Relaxed surfaces of MoNiPd (Pmmn)

Miller indices refer to the conventional cell with roughly a = 2.7 Å, b = 8.0 Å, c = 7.5 Å. A slab's termination, or an adsorbate's site, needn't be the most stable one. Unless it was free, the lattice is the bulk crystal's, which may come from another functional.

A (102) slab (20 Mo, 20 Ni and 20 Pd atoms), relaxed in r2SCAN:
60
Lattice="7.9782 0 0 0 9.25 0 0 0 23.4915" pbc="T T F"
Pd 0.63 1.95 7.241
Pd 3.359 1.95 7.241
Pd 4.612 8.733 7.33
Pd 7.356 8.733 7.33
Ni 4.653 4.295 7.413
Ni 7.314 4.295 7.413
Mo 1.995 4.366 7.418
Mo 5.984 2.091 7.478
Ni 0.632 6.47 7.504
Ni 3.357 6.47 7.504
Mo 5.984 6.384 7.562
Mo 1.995 8.714 7.633
Mo 5.984 3.509 9.444
Mo 1.995 5.822 9.45
Mo 1.995 0.987 9.517
Pd 0.656 3.455 9.518
Pd 3.333 3.455 9.518
Mo 5.984 7.938 9.55
Pd 4.632 1.042 9.564
Pd 7.336 1.042 9.564
Ni 4.664 5.782 9.578
Ni 7.303 5.782 9.578
Ni 0.632 7.988 9.633
Ni 3.357 7.988 9.633
Pd 0.647 5.058 11.712
Pd 3.342 5.058 11.712
Mo 5.984 5.124 11.702
Mo 1.995 7.444 11.693
Ni 4.668 7.358 11.717
Ni 7.299 7.358 11.717
Mo 5.984 0.242 11.799
Ni 0.679 0.328 11.775
Ni 3.31 0.328 11.775
Mo 1.995 2.562 11.789
Pd 4.636 2.628 11.779
Pd 7.331 2.628 11.779
Ni 0.675 1.904 13.913
Ni 3.314 1.904 13.913
Pd 0.643 6.644 13.928
Pd 3.347 6.644 13.928
Ni 4.621 8.948 13.858
Ni 7.346 8.948 13.858
Mo 1.995 8.998 13.942
Mo 5.984 1.864 14.042
Mo 1.995 4.177 14.048
Pd 4.645 4.231 13.973
Pd 7.322 4.231 13.973
Mo 5.984 6.698 13.975
Mo 1.995 1.302 15.93
Mo 5.984 8.222 15.858
Ni 4.621 1.216 15.988
Ni 7.346 1.216 15.988
Mo 1.995 5.595 16.013
Mo 5.984 3.319 16.074
Ni 0.664 3.39 16.079
Ni 3.325 3.39 16.079
Pd 0.623 8.203 16.162
Pd 3.367 8.203 16.162
Pd 4.619 5.735 16.25
Pd 7.349 5.735 16.25

A (001) slab (8 Mo, 8 Ni and 8 Pd atoms), relaxed in r2SCAN:
24
Lattice="2.6897 0 0 0 7.9782 0 0 0 27.6153" pbc="T T F"
Pd 0.672 0.562 7.235
Pd 0.672 3.427 7.235
Mo 0.672 5.984 7.609
Mo 2.017 1.995 9.184
Ni 2.017 4.554 9.208
Ni 2.017 7.414 9.208
Mo 0.672 5.984 10.835
Ni 0.672 0.707 10.938
Ni 0.672 3.282 10.938
Mo 2.017 1.995 12.757
Pd 2.017 4.635 12.792
Pd 2.017 7.333 12.792
Pd 0.672 0.646 14.823
Pd 0.672 3.343 14.823
Mo 0.672 5.984 14.858
Ni 2.017 4.696 16.678
Ni 2.017 7.271 16.678
Mo 2.017 1.995 16.781
Ni 0.672 0.565 18.407
Ni 0.672 3.424 18.407
Mo 0.672 5.984 18.431
Mo 2.017 1.995 20.007
Pd 2.017 4.551 20.38
Pd 2.017 7.416 20.38

A (010) slab (8 Mo, 8 Ni and 8 Pd atoms), relaxed in r2SCAN:
24
Lattice="2.6897 0 0 0 7.525 0 0 0 29.2384" pbc="T T F"
Pd 2.017 2.805 7.288
Ni 2.017 6.594 7.499
Mo 0.672 4.823 8.629
Mo 0.672 0.806 8.677
Pd 2.017 2.751 9.987
Ni 2.017 6.652 10.034
Ni 0.672 0.89 11.302
Pd 0.672 4.762 11.27
Mo 2.017 2.694 12.624
Mo 2.017 6.718 12.627
Ni 0.672 0.883 13.952
Pd 0.672 4.767 13.966
Pd 2.017 2.758 15.273
Ni 2.017 6.642 15.287
Mo 0.672 0.807 16.611
Mo 0.672 4.831 16.615
Ni 2.017 6.635 17.937
Pd 2.017 2.763 17.968
Ni 0.672 0.873 19.204
Pd 0.672 4.774 19.252
Mo 2.017 2.702 20.609
Mo 2.017 6.719 20.562
Ni 0.672 0.931 21.739
Pd 0.672 4.72 21.95

A (011) slab (8 Mo, 8 Ni and 8 Pd atoms), relaxed in r2SCAN:
24
Lattice="2.6897 0 0 0 10.9671 0 0 0 24.9534" pbc="T T F"
Pd 0.672 9.493 7.339
Mo 2.017 0.795 7.998
Ni 0.672 2.963 8.175
Pd 2.017 5.276 8.417
Mo 0.672 7.65 9.163
Ni 2.017 9.822 9.608
Ni 0.672 1.024 10.052
Mo 2.017 3.283 10.272
Pd 0.672 5.659 10.817
Ni 2.017 7.92 11.367
Mo 0.672 10.06 11.778
Pd 2.017 1.421 12.248
Pd 0.672 3.742 12.706
Mo 2.017 6.07 13.175
Ni 0.672 8.21 13.586
Pd 2.017 10.471 14.137
Mo 0.672 1.881 14.681
Ni 2.017 4.139 14.901
Ni 0.672 6.308 15.345
Mo 2.017 8.48 15.79
Pd 0.672 10.854 16.536
Ni 2.017 2.2 16.778
Mo 0.672 4.368 16.955
Pd 2.017 6.637 17.615

A (021) slab (12 Mo, 12 Ni and 12 Pd atoms), relaxed in r2SCAN:
36
Lattice="2.6897 0 0 0 17.0338 0 0 0 24.8052" pbc="T T F"
Ni 2.017 2.574 7.468
Pd 2.017 15.025 7.729
Mo 0.672 0.473 7.784
Ni 0.672 12.756 8.19
Mo 2.017 10.634 8.64
Pd 0.672 8.27 8.677
Pd 2.017 5.825 8.932
Mo 0.672 3.456 9.348
Ni 2.017 1.346 9.794
Pd 0.672 16.094 9.919
Mo 2.017 13.682 10.101
Ni 0.672 11.457 10.537
Ni 2.017 9.251 10.769
Mo 0.672 7.043 11.037
Pd 2.017 4.597 11.385
Ni 0.672 2.355 11.736
Mo 2.017 0.215 12.05
Pd 0.672 14.885 12.298
Pd 2.017 12.534 12.507
Mo 0.672 10.171 12.755
Ni 2.017 8.031 13.069
Pd 0.672 5.788 13.42
Mo 2.017 3.343 13.768
Ni 0.672 1.134 14.036
Ni 2.017 15.962 14.268
Mo 0.672 13.737 14.705
Pd 2.017 11.326 14.886
Ni 0.672 9.039 15.011
Mo 2.017 6.929 15.458
Pd 0.672 4.56 15.873
Pd 2.017 2.115 16.129
Mo 0.672 16.785 16.165
Ni 2.017 14.663 16.615
Mo 2.017 9.912 17.022
Pd 0.672 12.394 17.076
Ni 0.672 7.812 17.338

A (032) slab (20 Mo, 20 Ni and 20 Pd atoms), relaxed in r2SCAN:
60
Lattice="2.6897 0 0 0 27.6447 0 0 0 25.51" pbc="T T F"
Ni 2.017 3.807 7.422
Pd 0.672 19.932 7.479
Pd 2.017 26.768 7.636
Ni 0.672 24.452 7.683
Mo 2.017 22.268 7.841
Mo 0.672 1.725 8.073
Pd 2.017 6.255 9.127
Pd 0.672 8.765 9.093
Pd 2.017 15.809 9.098
Ni 0.672 13.403 9.197
Mo 2.017 11.193 9.296
Mo 0.672 3.881 9.508
Mo 0.672 18.313 9.514
Ni 2.017 20.532 9.685
Mo 2.017 24.993 9.737
Ni 0.672 22.733 9.847
Pd 0.672 27.377 9.943
Ni 2.017 1.912 10.252
Ni 2.017 9.564 11.21
Mo 2.017 14.129 11.19
Mo 0.672 7.29 11.314
Ni 0.672 11.836 11.268
Pd 0.672 16.57 11.41
Pd 2.017 4.873 11.661
Ni 2.017 18.89 11.669
Mo 0.672 21.066 11.811
Pd 2.017 23.434 11.958
Pd 0.672 25.784 12.113
Ni 0.672 2.655 12.192
Mo 2.017 0.486 12.252
Ni 2.017 8.095 13.318
Mo 0.672 10.264 13.258
Pd 2.017 12.611 13.397
Pd 0.672 14.96 13.552
Mo 2.017 17.329 13.7
Pd 0.672 5.877 13.849
Ni 0.672 19.505 13.841
Pd 2.017 21.825 14.1
Mo 2.017 3.46 14.197
Ni 2.017 26.559 14.242
Ni 0.672 1.186 14.3
Mo 0.672 24.265 14.32
Ni 0.672 8.838 15.258
Pd 2.017 11.018 15.567
Ni 2.017 15.662 15.663
Mo 0.672 13.402 15.773
Ni 0.672 17.863 15.825
Mo 2.017 6.869 16.002
Mo 2.017 20.082 15.996
Mo 0.672 27.202 16.214
Ni 2.017 24.992 16.313
Pd 2.017 1.985 16.417
Pd 0.672 4.495 16.383
Pd 0.672 22.586 16.412
Mo 2.017 9.025 17.437
Mo 0.672 16.127 17.669
Ni 2.017 13.942 17.827
Pd 0.672 11.626 17.874
Pd 2.017 18.463 18.031
Ni 0.672 6.943 18.088

A (031) slab (20 Mo, 20 Ni and 20 Pd atoms), relaxed in r2SCAN:
60
Lattice="2.6897 0 0 0 23.9432 0 0 0 27.7864" pbc="T T F"
Ni 0.672 18.852 7.556
Ni 2.017 8.582 8.095
Mo 2.017 16.833 8.202
Pd 0.672 14.5 8.525
Pd 0.672 22.4 8.578
Mo 0.672 6.556 8.714
Pd 2.017 4.109 9.05
Pd 2.017 12.112 9.081
Mo 2.017 20.082 9.226
Mo 0.672 9.79 9.791
Ni 0.672 1.941 9.866
Ni 0.672 17.908 9.97
Ni 2.017 7.746 10.545
Ni 2.017 15.761 10.489
Mo 2.017 23.847 10.528
Mo 0.672 13.618 11.022
Pd 0.672 5.498 11.052
Pd 0.672 21.587 11.163
Mo 2.017 3.153 11.616
Pd 2.017 11.232 11.647
Pd 2.017 19.267 11.741
Ni 0.672 9.027 12.287
Mo 0.672 16.944 12.332
Ni 0.672 1.027 12.367
Ni 2.017 14.894 12.939
Mo 2.017 6.962 12.965
Ni 2.017 22.898 13.013
Pd 0.672 12.702 13.523
Pd 0.672 4.696 13.614
Mo 0.672 20.752 13.674
Mo 2.017 10.286 14.113
Pd 2.017 2.399 14.172
Pd 2.017 18.336 14.263
Mo 0.672 0.133 14.821
Ni 0.672 8.14 14.773
Ni 0.672 16.144 14.847
Ni 2.017 6.068 15.42
Mo 2.017 14.095 15.454
Ni 2.017 22.011 15.5
Pd 0.672 11.771 16.046
Pd 0.672 19.806 16.139
Mo 0.672 3.942 16.17
Pd 2.017 9.451 16.623
Pd 2.017 1.597 16.734
Mo 2.017 17.42 16.764
Ni 0.672 23.292 17.241
Mo 0.672 7.191 17.259
Ni 0.672 15.277 17.298
Ni 2.017 13.131 17.816
Ni 2.017 5.154 17.92
Mo 2.017 21.248 17.996
Mo 0.672 10.956 18.56
Pd 0.672 2.986 18.737
Pd 0.672 18.926 18.706
Mo 2.017 0.538 19.072
Pd 2.017 8.638 19.208
Pd 2.017 16.538 19.261
Mo 0.672 14.205 19.584
Ni 0.672 22.456 19.691
Ni 2.017 12.186 20.231

A (012) slab (16 Mo, 16 Ni and 16 Pd atoms), relaxed in r2SCAN:
48
Lattice="2.6897 0 0 0 17.6418 0 0 0 30.3267" pbc="T T F"
Pd 0.672 17.25 7.341
Mo 2.017 1.659 8.519
Mo 0.672 15.029 9.196
Ni 0.672 3.584 9.487
Ni 2.017 17.103 9.518
Pd 0.672 12.343 9.59
Pd 2.017 5.618 10.462
Ni 0.672 1.201 10.577
Pd 0.672 9.724 10.675
Ni 2.017 14.009 11.025
Mo 0.672 16.13 11.498
Mo 2.017 3.12 11.566
Mo 0.672 7.531 11.932
Mo 2.017 11.738 11.966
Pd 2.017 0.594 12.72
Pd 0.672 5.12 12.867
Ni 2.017 9.431 13.013
Ni 0.672 13.651 13.047
Pd 2.017 15.764 13.938
Pd 0.672 2.645 13.968
Ni 2.017 7.063 14.089
Ni 0.672 11.358 14.102
Mo 0.672 0.265 15.141
Mo 0.672 8.963 15.124
Mo 2.017 4.672 15.203
Mo 2.017 13.371 15.186
Ni 2.017 2.278 16.225
Ni 0.672 6.572 16.237
Pd 2.017 10.99 16.359
Pd 0.672 15.514 16.389
Ni 0.672 4.204 17.314
Ni 2.017 17.626 17.279
Pd 2.017 8.516 17.459
Pd 0.672 13.042 17.607
Mo 0.672 1.898 18.361
Mo 2.017 6.105 18.394
Mo 0.672 10.515 18.761
Mo 2.017 15.147 18.829
Ni 0.672 17.268 19.302
Pd 2.017 3.912 19.652
Ni 2.017 12.434 19.75
Pd 0.672 8.017 19.865
Pd 2.017 1.293 20.736
Ni 2.017 10.051 20.84
Ni 0.672 14.175 20.808
Mo 2.017 16.249 21.131
Mo 0.672 11.977 21.808
Pd 2.017 14.027 22.986
